Relaxed point defects in ZrO2 (P21/c)

Each is one defect in a periodic cell, named by the atoms that it adds and removes. Nearby atoms may have rearranged, and its site needn't be the most stable one. Unless it was free, the lattice is the bulk crystal's, which may come from another functional.

N in place of one O atom (NO47Zr24, atomic moments summing to 0.7 μB), loosely relaxed in r2SCAN:
72
Lattice="6.0163 -5.2254 -5.2712 6.0163 5.2254 -5.2712 3.4307 0 10.5131" pbc="T T T"
O 8.537 0.877 -7.094
Zr 10.262 -0.222 -6.804
Zr 7.354 -2.838 -6.381
Zr 7.36 2.397 -6.374
O 9.085 -1.743 -6.097
O 10.919 1.256 -5.389
O 6.24 -1.276 -5.15
O 11.415 -1.272 -5.165
O 6.259 3.957 -5.156
O 8.107 -3.487 -4.464
O 8.109 1.774 -4.458
Zr 9.834 -2.388 -4.172
Zr 9.84 2.835 -4.174
Zr 6.914 0.233 -3.765
Zr 12.072 0.211 -3.747
O 8.672 -0.847 -3.485
O 5.337 -3.868 -2.763
O 10.495 1.343 -2.763
O 5.34 1.39 -2.752
N 5.885 -1.286 -2.466
O 10.981 -1.347 -2.53
O 5.833 3.906 -2.522
O 7.676 -4.369 -1.829
O 2.513 0.885 -1.842
O 7.653 0.856 -1.825
O 12.827 0.863 -1.835
Zr 14.561 -0.228 -1.562
Zr 4.253 -0.203 -1.499
Zr 9.396 -0.228 -1.548
Zr 6.489 -2.878 -1.095
Zr 6.489 2.403 -1.117
O 8.222 -1.756 -0.836
O 3.068 -1.728 -0.815
O 8.234 3.475 -0.84
O 4.921 1.279 -0.112
O 10.062 1.258 -0.137
O 5.413 -1.264 0.119
O 10.547 -1.277 0.096
O 7.245 -3.499 0.828
O 7.248 1.74 0.801
O 12.391 1.721 0.777
Zr 8.97 -2.4 1.088
Zr 8.981 2.828 1.085
Zr 0.912 0.215 1.523
Zr 6.065 0.225 1.519
Zr 11.202 0.209 1.506
O 2.646 -0.863 1.806
O 7.797 -0.871 1.796
O 12.94 -0.875 1.791
O 7.791 4.342 1.796
O 9.639 -3.889 2.488
O 4.483 1.346 2.511
O 9.636 1.34 2.495
O 4.968 -1.344 2.74
O 10.123 -1.348 2.731
O 10.128 3.879 2.726
O 6.813 0.871 3.437
Zr 3.399 -0.224 3.729
Zr 8.542 -0.222 3.715
Zr 5.616 -2.842 4.134
Zr 5.627 2.391 4.148
O 7.358 -1.758 4.408
O 7.36 3.484 4.425
O 9.209 -3.966 5.119
O 4.057 1.258 5.142
O 9.207 1.268 5.121
O 4.549 -1.278 5.371
O 6.388 1.733 6.059
Zr 8.091 -2.431 6.307
Zr 8.115 2.841 6.35
Zr 5.212 0.217 6.777
O 6.975 -0.893 7.061

N in place of one O atom (NO47Zr24, charge +2, atomic moments summing to 0.8 μB), loosely relaxed in r2SCAN:
72
Lattice="6.0163 -5.2254 -5.2712 6.0163 5.2254 -5.2712 3.4307 0 10.5131" pbc="T T T"
O 8.507 0.832 -7.081
Zr 10.188 -0.264 -6.759
Zr 7.34 2.373 -6.394
O 9.017 -1.845 -5.958
O 10.878 1.276 -5.392
O 6.293 -1.302 -5.174
O 11.406 -1.26 -5.168
O 6.201 3.898 -5.18
O 8.071 1.761 -4.462
Zr 9.793 2.828 -4.177
Zr 9.942 -2.353 -4.098
Zr 6.928 0.21 -3.757
Zr 12.087 0.24 -3.777
O 8.043 -3.43 -3.489
O 8.699 -0.826 -3.483
O 10.528 1.355 -2.773
O 5.349 -3.938 -2.716
O 5.338 1.338 -2.748
O 5.795 -1.325 -2.55
O 11.005 -1.331 -2.537
O 5.811 3.889 -2.52
N 8.015 -3.905 -2.196
O 7.692 0.914 -1.86
O 12.907 0.962 -1.932
O 2.473 0.88 -1.755
Zr 9.398 -0.201 -1.557
Zr 14.547 -0.234 -1.587
Zr 4.21 -0.196 -1.531
Zr 6.367 -2.772 -1.127
Zr 6.5 2.378 -1.117
O 8.156 -1.694 -0.857
O 3.044 -1.744 -0.818
O 8.173 3.61 -0.829
O 10.096 1.28 -0.156
O 4.895 1.286 -0.111
O 5.368 -1.268 0.095
O 10.519 -1.281 0.072
O 7.312 -3.645 0.573
O 12.478 1.649 0.748
O 7.28 1.703 0.742
Zr 8.946 -2.414 1.003
Zr 8.977 2.836 1.071
Zr 0.745 0.041 1.497
Zr 6.093 0.212 1.488
Zr 11.213 0.208 1.475
O 7.744 -0.967 1.81
O 2.576 -0.831 1.812
O 7.754 4.29 1.839
O 12.896 -0.963 1.874
O 9.615 -3.881 2.445
O 4.583 1.35 2.492
O 9.649 1.332 2.462
O 4.958 -1.34 2.724
O 10.098 -1.346 2.671
O 10.102 3.879 2.726
O 6.864 0.9 3.397
Zr 3.488 -0.24 3.706
Zr 8.533 -0.219 3.702
Zr 10.708 -2.762 4.005
Zr 5.652 -2.842 4.139
Zr 5.647 2.387 4.141
O 7.369 -1.723 4.472
O 7.31 3.542 4.476
O 9.386 -3.969 5.144
O 4.077 1.246 5.107
O 9.195 1.241 5.119
O 4.556 -1.297 5.374
O 6.377 1.69 6.052
Zr 8.063 2.77 6.349
Zr 8.122 -2.385 6.352
Zr 5.179 0.188 6.779
O 6.899 -0.906 7.086

N in place of one O atom (NO95Zr48, charge -1), relaxed in r2SCAN:
144
Lattice="-4.2926 10.4509 -5.2517 -4.2926 -10.4509 -5.2517 -6.8782 0 10.5326" pbc="T T T"
Zr -7.653 0.252 -8.926
O -8.797 -1.365 -7.759
O -6.93 -4.365 -7.059
N -6.948 0.874 -7.05
Zr -10.338 -0.208 -6.771
Zr -8.097 2.364 -6.362
Zr -8.109 -2.832 -6.35
O -6.361 -1.792 -6.073
O -6.381 3.529 -6.033
O -4.534 -9.164 -5.374
O -4.529 -3.96 -5.369
O -4.512 1.285 -5.352
O -4.532 6.495 -5.365
O -9.706 1.268 -5.344
O -9.199 -1.27 -5.13
O -7.363 -3.485 -4.419
O -7.386 1.787 -4.369
O -7.36 6.97 -4.432
Zr -5.624 -2.393 -4.151
Zr -5.627 -7.618 -4.149
Zr -10.775 -2.388 -4.142
Zr -5.631 2.839 -4.147
Zr -5.621 8.065 -4.147
Zr -8.542 -5.005 -3.716
Zr -3.388 -5.006 -3.73
Zr -8.54 0.231 -3.726
Zr -3.386 0.22 -3.727
Zr -3.386 5.444 -3.73
Zr -8.543 5.451 -3.718
O -6.816 -6.097 -3.434
O -11.96 -0.867 -3.434
O -6.805 -0.861 -3.446
O -6.807 4.373 -3.426
O -5.049 -9.1 -2.751
O -10.118 -3.878 -2.728
O -4.962 -3.881 -2.737
O -10.119 1.35 -2.723
O -4.963 1.341 -2.731
O -4.962 6.561 -2.74
O -4.483 -6.561 -2.522
O -9.632 -1.344 -2.502
O -4.483 -1.341 -2.503
O -9.634 3.886 -2.489
O -4.481 3.88 -2.506
O -7.791 -4.354 -1.795
O -2.63 -4.339 -1.815
O -12.935 0.873 -1.8
O -7.798 0.861 -1.785
O -2.633 0.875 -1.802
O -7.791 6.101 -1.79
Zr -6.05 -5.446 -1.515
Zr -11.205 -0.22 -1.511
Zr -6.058 -0.217 -1.517
Zr -6.055 5.01 -1.516
Zr -8.972 -2.831 -1.091
Zr -3.817 -2.826 -1.099
Zr -8.974 2.392 -1.085
Zr -3.821 2.393 -1.098
Zr -8.97 7.623 -1.084
O -7.246 -6.962 -0.807
O -12.384 -1.748 -0.809
O -7.239 -1.743 -0.81
O -2.089 -1.731 -0.816
O -7.242 3.485 -0.806
O -2.09 3.487 -0.821
O -7.242 8.715 -0.804
O -10.542 -3.96 -0.101
O -5.394 -3.943 -0.112
O -10.547 1.266 -0.098
O -5.402 1.27 -0.108
O -10.547 6.498 -0.095
O -5.396 6.494 -0.105
O -10.064 -6.49 0.133
O -4.941 -6.459 0.142
O -10.058 -1.265 0.125
O -4.914 -1.263 0.124
O -10.064 3.961 0.138
O -4.914 3.958 0.124
O -8.221 -8.701 0.834
O -13.367 -3.492 0.839
O -8.218 -3.479 0.832
O -13.349 1.742 0.798
O -8.22 1.745 0.836
O -3.082 1.749 0.822
O -8.218 6.969 0.836
Zr -6.48 -7.612 1.114
Zr -11.63 -2.393 1.123
Zr -6.485 -2.39 1.112
Zr -11.641 2.834 1.125
Zr -6.49 2.834 1.114
Zr -9.401 -5.001 1.545
Zr -9.404 0.216 1.546
Zr -4.25 0.222 1.536
Zr -9.408 5.45 1.548
O -7.671 -6.089 1.826
O -12.812 -0.891 1.805
O -7.663 -0.868 1.823
O -2.531 -0.876 1.814
O -12.827 4.352 1.84
O -7.672 4.358 1.824
O -10.981 -3.885 2.535
O -5.825 -3.874 2.525
O -5.828 1.349 2.523
O -10.955 1.355 2.528
O -10.978 6.579 2.534
O -10.469 -1.355 2.744
O -10.493 -6.566 2.758
O -5.343 -1.344 2.756
O -10.496 3.888 2.771
O -5.346 3.882 2.754
O -10.492 9.113 2.764
O -8.649 -4.343 3.462
O -8.641 0.874 3.466
O -3.511 0.865 3.46
O -8.651 6.098 3.466
Zr -6.918 -5.438 3.746
Zr -12.121 -0.194 3.743
Zr -6.915 -0.218 3.744
Zr -6.919 5.008 3.745
Zr -12.07 -5.447 3.754
Zr -12.073 5.008 3.763
Zr -9.831 -8.058 4.169
Zr -9.843 -2.818 4.172
Zr -9.834 2.392 4.177
Zr -4.679 2.395 4.164
Zr -9.837 7.627 4.18
O -8.098 -6.955 4.45
O -8.1 -1.737 4.457
O -8.096 3.486 4.456
O -6.253 1.269 5.153
O -10.924 -6.49 5.388
O -10.923 -1.272 5.413
O -5.773 -1.266 5.387
O -10.913 3.962 5.397
O -10.937 9.172 5.389
O -9.079 -3.482 6.093
O -9.067 1.737 6.096
Zr -7.352 -2.388 6.379
Zr -7.344 2.833 6.375
Zr -5.107 0.224 6.792
O -8.528 -0.869 7.089
O -8.529 4.352 7.085
O -6.682 1.346 7.784
Zr -7.772 -0.214 9.018

N in place of one O atom (NO95Zr48, charge +1), loosely relaxed in r2SCAN:
144
Lattice="-4.2926 10.4509 -5.2517 -4.2926 -10.4509 -5.2517 -6.8782 0 10.5326" pbc="T T T"
Zr -7.777 0.093 -8.965
O -8.778 -1.332 -7.736
N -6.665 1.216 -7.408
O -6.923 -4.327 -7.059
Zr -10.386 -0.214 -6.737
Zr -8.13 2.428 -6.378
Zr -8.12 -2.83 -6.327
O -6.432 -1.633 -6.054
O -6.437 3.606 -6.001
O -4.537 -3.952 -5.369
O -9.685 1.284 -5.351
O -4.503 1.259 -5.374
O -4.538 6.486 -5.352
O -9.218 -1.262 -5.114
O -7.269 1.605 -4.601
O -7.343 -3.488 -4.446
O -7.372 6.937 -4.433
Zr -5.627 2.832 -4.173
Zr -5.612 -7.612 -4.131
Zr -10.786 -2.383 -4.119
Zr -5.624 -2.372 -4.147
Zr -5.669 8.025 -4.144
Zr -8.542 -5 -3.719
Zr -3.377 -4.989 -3.722
Zr -8.535 0.223 -3.724
Zr -3.388 0.216 -3.731
Zr -8.559 5.429 -3.697
Zr -3.396 5.441 -3.726
O -6.812 -6.107 -3.433
O -6.831 -0.9 -3.401
O -11.969 -0.849 -3.407
O -6.852 4.286 -3.39
O -4.992 -9.125 -2.72
O -10.114 -3.876 -2.726
O -4.971 -3.865 -2.737
O -10.115 1.343 -2.717
O -4.949 1.347 -2.74
O -4.971 6.573 -2.726
O -4.49 -6.542 -2.509
O -9.638 -1.331 -2.49
O -4.485 -1.33 -2.506
O -9.664 3.875 -2.467
O -4.48 3.885 -2.507
O -7.787 -4.34 -1.804
O -2.633 -4.314 -1.823
O -7.761 0.925 -1.842
O -2.609 0.887 -1.81
O -7.786 6.1 -1.795
O -12.981 0.88 -1.698
Zr -6.068 -5.432 -1.508
Zr -11.219 -0.207 -1.488
Zr -6.056 -0.211 -1.513
Zr -6.059 4.994 -1.508
Zr -8.97 -2.815 -1.089
Zr -3.838 -2.826 -1.102
Zr -8.972 2.394 -1.075
Zr -3.81 2.398 -1.101
Zr -8.982 7.604 -1.082
O -7.254 -6.949 -0.782
O -12.392 -1.751 -0.804
O -7.247 -1.719 -0.784
O -2.112 -1.728 -0.806
O -7.252 3.499 -0.776
O -2.056 3.477 -0.809
O -7.255 8.708 -0.787
O -12.453 3.392 -0.652
O -5.405 -3.954 -0.1
O -10.539 -3.949 -0.101
O -10.568 1.282 -0.071
O -5.376 1.277 -0.106
O -10.555 6.483 -0.085
O -5.396 6.497 -0.096
O -10.061 -6.482 0.133
O -4.927 -6.488 0.145
O -10.064 -1.26 0.132
O -4.911 -1.264 0.129
O -4.902 3.956 0.125
O -10.074 3.956 0.161
O -13.372 -3.498 0.834
O -8.21 -3.492 0.84
O -8.203 1.725 0.822
O -3.028 1.721 0.813
O -8.222 6.976 0.845
O -8.226 -8.71 0.856
Zr -6.495 -7.623 1.128
Zr -11.637 -2.405 1.109
Zr -6.474 -2.401 1.126
Zr -6.479 2.834 1.12
Zr -11.573 2.86 1.232
Zr -9.396 -4.991 1.537
Zr -9.366 0.208 1.542
Zr -4.245 0.222 1.534
Zr -9.389 5.458 1.554
O -13.43 1.775 1.741
O -12.839 -0.897 1.799
O -7.651 -0.885 1.838
O -2.515 -0.877 1.832
O -12.787 4.409 1.846
O -7.667 4.352 1.832
O -7.712 -6.146 1.896
O -10.97 -3.88 2.534
O -5.85 -3.909 2.547
O -10.88 1.347 2.54
O -5.816 1.343 2.524
O -10.964 6.585 2.543
O -10.516 -6.557 2.739
O -5.327 -1.359 2.759
O -10.497 -1.338 2.759
O -10.489 3.885 2.783
O -5.335 3.885 2.754
O -10.497 9.117 2.773
O -8.672 -4.392 3.497
O -8.614 0.864 3.475
O -3.506 0.877 3.465
O -8.644 6.094 3.467
Zr -12.036 -0.222 3.71
Zr -6.905 5.016 3.743
Zr -6.951 -5.478 3.792
Zr -12.092 -5.419 3.759
Zr -6.898 -0.222 3.755
Zr -12.084 5.033 3.773
Zr -9.9 -7.985 4.075
Zr -9.827 -2.826 4.182
Zr -9.809 2.378 4.186
Zr -4.686 2.402 4.173
Zr -9.832 7.611 4.174
O -8.089 -1.753 4.454
O -8.092 3.49 4.455
O -11.239 -9.187 5.186
O -6.247 1.272 5.16
O -10.9 -6.502 5.392
O -10.92 -1.281 5.399
O -5.768 -1.268 5.398
O -10.93 3.945 5.4
O -10.971 9.125 5.383
O -9.084 -3.47 6.094
O -9.07 1.735 6.096
Zr -7.345 -2.392 6.382
Zr -7.362 2.842 6.353
Zr -5.117 0.215 6.809
O -8.528 -0.873 7.099
O -8.54 4.36 7.093
O -6.699 1.361 7.769
Zr -7.782 -0.232 9.003

N in place of one O atom (NO95Zr48, charge +3), loosely relaxed in r2SCAN:
144
Lattice="-4.2926 10.4509 -5.2517 -4.2926 -10.4509 -5.2517 -6.8782 0 10.5326" pbc="T T T"
Zr -7.806 0.064 -8.992
O -9.212 1.285 -7.924
O -8.763 -1.334 -7.764
N -6.476 1.654 -7.235
O -6.951 -4.341 -7.067
Zr -10.421 -0.252 -6.748
O -6.251 2.939 -6.539
Zr -8.116 -2.828 -6.332
Zr -8.356 2.419 -6.323
O -6.433 -1.595 -6.059
O -4.549 -3.955 -5.37
O -4.527 6.495 -5.382
O -9.775 1.246 -5.321
O -4.498 1.229 -5.336
O -9.226 -1.275 -5.128
O -7.357 1.665 -4.575
O -7.346 -3.479 -4.456
O -7.397 6.967 -4.425
Zr -5.623 -7.604 -4.152
Zr -5.683 8.008 -4.166
Zr -10.795 -2.391 -4.124
Zr -5.627 -2.38 -4.144
Zr -5.62 2.725 -4.134
Zr -8.557 -5 -3.736
Zr -3.378 -5.02 -3.734
Zr -8.559 0.197 -3.702
Zr -3.366 0.201 -3.711
Zr -8.564 5.426 -3.71
Zr -3.426 5.435 -3.745
O -6.816 4.295 -3.557
O -6.818 -6.092 -3.458
O -11.979 -0.859 -3.403
O -6.827 -0.89 -3.41
O -10.126 -3.873 -2.728
O -4.95 -3.871 -2.734
O -10.129 1.344 -2.703
O -4.957 1.341 -2.731
O -4.983 6.569 -2.748
O -4.532 -6.572 -2.519
O -9.65 -1.332 -2.487
O -4.483 -1.34 -2.51
O -9.669 3.876 -2.493
O -4.485 3.866 -2.527
O -7.807 -4.332 -1.815
O -7.768 0.904 -1.836
O -2.616 0.867 -1.796
O -7.789 6.07 -1.823
O -2.692 -4.523 -1.711
O -12.999 0.873 -1.695
Zr -6.106 -5.411 -1.528
Zr -11.23 -0.191 -1.487
Zr -6.063 -0.234 -1.506
Zr -6.052 4.996 -1.541
Zr -8.99 -2.809 -1.079
Zr -3.84 -2.849 -1.104
Zr -8.968 2.395 -1.094
Zr -3.808 2.396 -1.09
Zr -8.994 7.59 -1.096
O -2.082 -1.795 -0.865
O -7.244 -6.965 -0.791
O -12.42 -1.71 -0.752
O -7.259 -1.726 -0.782
O -7.232 3.482 -0.832
O -2.049 3.469 -0.816
O -7.261 8.678 -0.804
O -12.442 3.372 -0.673
O -5.415 -3.972 -0.099
O -10.578 -3.92 -0.088
O -10.575 1.293 -0.065
O -5.367 1.262 -0.105
O -10.564 6.483 -0.081
O -5.398 6.483 -0.116
O -10.072 -6.466 0.116
O -4.929 -6.504 0.126
O -4.906 -1.29 0.116
O -10.085 -1.25 0.145
O -10.054 3.963 0.129
O -4.898 3.951 0.105
O -8.224 -3.495 0.84
O -8.205 1.737 0.813
O -3.015 1.714 0.819
O -8.226 6.971 0.83
O -8.26 -8.699 0.867
O -13.411 -3.44 0.877
Zr -11.666 -2.377 1.133
Zr -6.482 -2.409 1.124
Zr -6.473 2.831 1.103
Zr -6.547 -7.624 1.155
Zr -11.535 2.864 1.195
Zr -9.423 -4.979 1.536
Zr -9.356 0.216 1.538
Zr -4.255 0.211 1.525
Zr -9.367 5.45 1.534
O -7.654 -0.885 1.838
O -2.502 -0.874 1.807
O -7.654 4.36 1.813
O -12.722 4.484 1.754
O -7.738 -6.137 1.895
O -12.873 -0.756 1.895
O -13.445 1.885 1.871
O -10.99 -3.864 2.534
O -5.86 -3.915 2.548
O -10.872 1.349 2.546
O -5.82 1.342 2.517
O -10.986 6.553 2.556
O -10.544 -6.549 2.721
O -5.324 -1.365 2.748
O -10.448 3.881 2.75
O -5.335 3.885 2.742
O -10.512 -1.341 2.772
O -10.5 9.094 2.766
O -8.691 -4.405 3.514
O -8.623 0.857 3.487
O -3.512 0.869 3.459
O -8.646 6.107 3.464
Zr -12.109 -5.403 3.742
Zr -6.902 5.024 3.736
Zr -12.027 5.07 3.673
Zr -6.955 -5.472 3.78
Zr -11.96 -0.22 3.777
Zr -6.895 -0.228 3.751
Zr -9.899 -7.966 4.047
Zr -9.826 -2.843 4.194
Zr -9.802 2.382 4.179
Zr -4.697 2.403 4.163
Zr -9.818 7.616 4.178
O -8.114 3.504 4.446
O -8.093 -1.765 4.458
O -11.212 -9.166 5.207
O -6.263 1.275 5.153
O -11.098 3.946 5.342
O -10.897 -6.498 5.385
O -10.912 -1.283 5.396
O -5.769 -1.27 5.386
O -10.98 9.172 5.375
O -9.1 1.768 6.106
O -9.122 -3.437 6.152
Zr -7.37 2.847 6.344
Zr -7.346 -2.399 6.367
Zr -5.128 0.206 6.804
O -8.503 -0.847 7.08
O -8.568 4.377 7.064
O -6.712 1.357 7.769
Zr -7.781 -0.228 8.987

Sc in place of one Zr atom (O48ScZr23, charge +2, atomic moments summing to 0.9 μB), loosely relaxed in r2SCAN:
72
Lattice="6.0163 -5.2254 -5.2712 6.0163 5.2254 -5.2712 3.4307 0 10.5131" pbc="T T T"
O 8.464 0.826 -6.991
Zr 10.187 -0.255 -6.775
Zr 7.315 2.426 -6.343
O 9.025 -1.838 -5.963
O 10.908 1.269 -5.363
O 6.274 -1.284 -5.165
O 11.43 -1.25 -5.163
O 6.198 3.947 -5.146
O 8.067 1.885 -4.326
Zr 9.924 2.719 -4.254
Zr 10.002 -2.351 -4.15
Sc 6.599 -5.069 -3.673
Zr 6.939 0.198 -3.743
Zr 12.136 0.224 -3.726
O 8.643 -0.98 -3.459
O 5.361 1.311 -2.755
O 10.526 1.32 -2.763
O 5.209 -3.878 -2.701
O 5.843 -1.354 -2.551
O 11.029 -1.326 -2.535
O 5.764 3.851 -2.506
O 7.651 -4.367 -1.917
O 7.675 0.814 -1.816
O 2.515 0.89 -1.768
O 12.861 0.913 -1.829
Zr 4.273 -0.203 -1.536
Zr 9.415 -0.233 -1.538
Zr 14.574 -0.21 -1.529
Zr 6.499 -2.841 -1.151
Zr 6.535 2.376 -1.145
O 8.252 3.503 -0.953
O 8.244 -1.779 -0.853
O 3.078 -1.756 -0.809
O 4.959 1.282 -0.122
O 10.06 1.281 -0.143
O 5.428 -1.275 0.078
O 10.54 -1.254 0.104
O 7.241 -3.494 0.763
O 12.38 1.736 0.795
O 7.247 1.768 0.796
O 2.443 1.06 0.859
Zr 8.945 -2.383 1.07
Zr 8.984 2.827 1.078
O 2.743 -0.211 1.294
Zr 6.064 0.223 1.505
Zr 11.199 0.235 1.516
O 7.753 -0.882 1.804
O 7.828 4.361 1.804
O 12.889 -0.914 1.86
O 9.627 -3.873 2.494
O 4.502 1.387 2.544
O 9.623 1.36 2.496
O 4.753 -1.329 2.674
O 10.081 -1.341 2.712
O 10.128 3.887 2.749
O 6.792 0.867 3.439
Zr 8.514 -0.197 3.729
Zr 3.394 -0.11 3.793
Zr 10.701 -2.78 4.044
Zr 5.6 -2.817 4.145
Zr 5.649 2.413 4.177
O 7.329 -1.718 4.441
O 7.343 3.507 4.453
O 9.214 1.256 5.146
O 9.294 -3.902 5.166
O 4.04 1.272 5.163
O 4.535 -1.247 5.372
O 6.364 1.729 6.083
Zr 8.09 -2.386 6.352
Zr 8.093 2.8 6.365
Zr 5.197 0.201 6.809
O 6.926 -0.868 7.092

Sc in place of one Zr atom (O96ScZr47, charge -1), relaxed in r2SCAN:
144
Lattice="-4.2926 10.4509 -5.2517 -4.2926 -10.4509 -5.2517 -6.8782 0 10.5326" pbc="T T T"
Sc -7.665 0.209 -8.961
O -8.795 -1.368 -7.753
O -6.927 -4.355 -7.063
O -6.918 0.88 -7.043
Zr -10.329 -0.214 -6.785
Zr -8.115 -2.831 -6.359
Zr -8.109 2.373 -6.369
O -6.382 -1.749 -6.062
O -6.376 3.49 -6.067
O -4.562 -9.159 -5.391
O -4.533 -3.956 -5.37
O -9.687 1.265 -5.35
O -4.525 1.271 -5.369
O -4.532 6.487 -5.369
O -9.2 -1.269 -5.125
O -7.359 -3.486 -4.428
O -7.361 1.741 -4.424
O -7.356 6.964 -4.432
Zr -5.626 2.826 -4.153
Zr -5.605 8.075 -4.15
Zr -5.603 -7.649 -4.144
Zr -10.777 -2.394 -4.143
Zr -5.626 -2.394 -4.149
Zr -8.532 -5.011 -3.719
Zr -3.388 -5.005 -3.731
Zr -8.545 0.221 -3.717
Zr -3.384 0.215 -3.729
Zr -8.537 5.447 -3.725
Zr -3.386 5.441 -3.732
O -6.805 -6.105 -3.437
O -11.959 -0.874 -3.431
O -6.812 -0.873 -3.435
O -6.809 4.35 -3.438
O -4.987 -9.1 -2.718
O -10.115 -3.884 -2.731
O -4.963 -3.882 -2.739
O -10.118 1.347 -2.726
O -4.965 1.338 -2.74
O -4.961 6.555 -2.744
O -4.47 -6.565 -2.511
O -9.635 -1.348 -2.497
O -4.484 -1.345 -2.508
O -9.633 3.88 -2.499
O -4.481 3.875 -2.509
O -7.787 -4.357 -1.798
O -2.633 -4.351 -1.809
O -12.936 0.868 -1.799
O -7.791 0.871 -1.795
O -2.64 0.869 -1.808
O -7.787 6.092 -1.8
Zr -6.051 -5.451 -1.523
Zr -11.211 -0.224 -1.506
Zr -6.058 -0.221 -1.518
Zr -6.052 5.003 -1.522
Zr -8.976 -2.837 -1.088
Zr -3.814 -2.832 -1.094
Zr -8.976 2.395 -1.085
Zr -3.813 2.391 -1.098
Zr -8.967 7.617 -1.088
O -7.241 -6.966 -0.807
O -12.388 -1.748 -0.801
O -7.243 -1.743 -0.808
O -2.099 -1.731 -0.817
O -7.241 3.485 -0.807
O -2.091 3.488 -0.817
O -7.239 8.708 -0.808
O -10.543 -3.966 -0.101
O -5.394 -3.958 -0.109
O -10.544 1.263 -0.099
O -5.397 1.267 -0.11
O -10.547 6.494 -0.098
O -5.393 6.491 -0.112
O -10.065 -6.496 0.134
O -4.913 -6.492 0.121
O -10.062 -1.27 0.133
O -4.917 -1.269 0.122
O -10.066 3.957 0.132
O -4.913 3.957 0.123
O -8.216 -8.708 0.828
O -13.375 -3.493 0.839
O -8.219 -3.488 0.832
O -8.217 1.739 0.831
O -3.074 1.743 0.824
O -13.376 1.753 0.831
O -8.217 6.961 0.831
Zr -6.482 -7.616 1.111
Zr -11.65 -2.381 1.133
Zr -6.487 -2.396 1.112
Zr -11.67 2.818 1.118
Zr -6.487 2.832 1.112
Zr -9.408 -5.008 1.546
Zr -9.404 0.217 1.543
Zr -4.248 0.219 1.533
Zr -9.411 5.443 1.546
O -7.668 -6.094 1.821
O -12.804 -0.885 1.842
O -7.667 -0.873 1.822
O -2.528 -0.875 1.81
O -12.822 4.367 1.832
O -7.673 4.352 1.823
O -10.979 -3.882 2.537
O -5.821 -3.881 2.521
O -10.966 1.344 2.532
O -5.828 1.345 2.521
O -10.981 6.576 2.533
O -10.5 -6.571 2.765
O -10.474 -1.346 2.766
O -5.344 -1.349 2.753
O -10.499 3.882 2.769
O -5.343 3.879 2.753
O -10.49 9.109 2.754
O -8.648 -4.351 3.463
O -8.643 0.874 3.462
O -3.504 0.867 3.454
O -8.653 6.096 3.464
Zr -6.916 -5.447 3.745
Zr -12.094 -0.22 3.735
Zr -6.915 -0.221 3.741
Zr -6.921 5.006 3.744
Zr -12.073 -5.451 3.758
Zr -12.072 5.005 3.756
Zr -9.838 -8.076 4.196
Zr -9.836 -2.829 4.173
Zr -9.836 2.391 4.172
Zr -4.677 2.39 4.161
Zr -9.843 7.631 4.181
O -8.1 -6.961 4.447
O -8.099 -1.74 4.454
O -8.1 3.483 4.455
O -6.253 1.266 5.15
O -10.928 -6.486 5.395
O -10.929 -1.273 5.397
O -5.77 -1.268 5.381
O -10.925 3.952 5.395
O -10.942 9.173 5.375
O -9.081 -3.48 6.093
O -9.077 1.737 6.094
Zr -7.348 -2.389 6.376
Zr -7.344 2.829 6.378
Zr -5.107 0.22 6.792
O -8.53 -0.873 7.084
O -8.532 4.347 7.086
O -6.68 1.338 7.777
Zr -7.766 -0.214 9.024
